Relaxed surfaces of RaPo (Fm-3m)

Miller indices refer to the conventional cell with roughly a = 7.3 Å. A slab's termination, or an adsorbate's site, needn't be the most stable one. Unless it was free, the lattice is the bulk crystal's, which may come from another functional.

A (111) slab (8 Po and 8 Ra atoms), relaxed in r2SCAN+rVV10:
16
Lattice="5.1957 0 0 0 8.9992 0 0 0 32.8891" pbc="T T F"
Po 0 2.907 8.167
Ra 2.598 4.305 9.973
Ra 0 0.186 10.184
Po 0 6.05 12.131
Po 2.598 1.455 12.28
Ra 0 3.058 14.332
Ra 2.598 7.444 14.314
Po 0 0.018 16.421
Po 2.598 4.481 16.468
Ra 2.598 1.442 18.557
Ra 0 6.055 18.575
Po 0 3.044 20.61
Po 2.598 7.449 20.758
Ra 2.598 4.313 22.705
Ra 0 0.195 22.916
Po 2.598 1.592 24.722

A (100) slab (6 Po and 6 Ra atoms), relaxed in r2SCAN+rVV10 with the first 4 atoms held:
12
Lattice="5.1957 0 0 0 5.1957 0 0 0 34.2896" pbc="T T F"
Po 0 0 15.308
Ra 2.598 2.598 15.308
Ra 0 0 18.982
Po 2.598 2.598 18.982
Po 0 0 7.946
Ra 2.598 2.598 8.038
Ra 0 0 11.618
Po 2.598 2.598 11.639
Po 0 0 22.651
Ra 2.598 2.598 22.672
Ra 0 0 26.252
Po 2.598 2.598 26.343
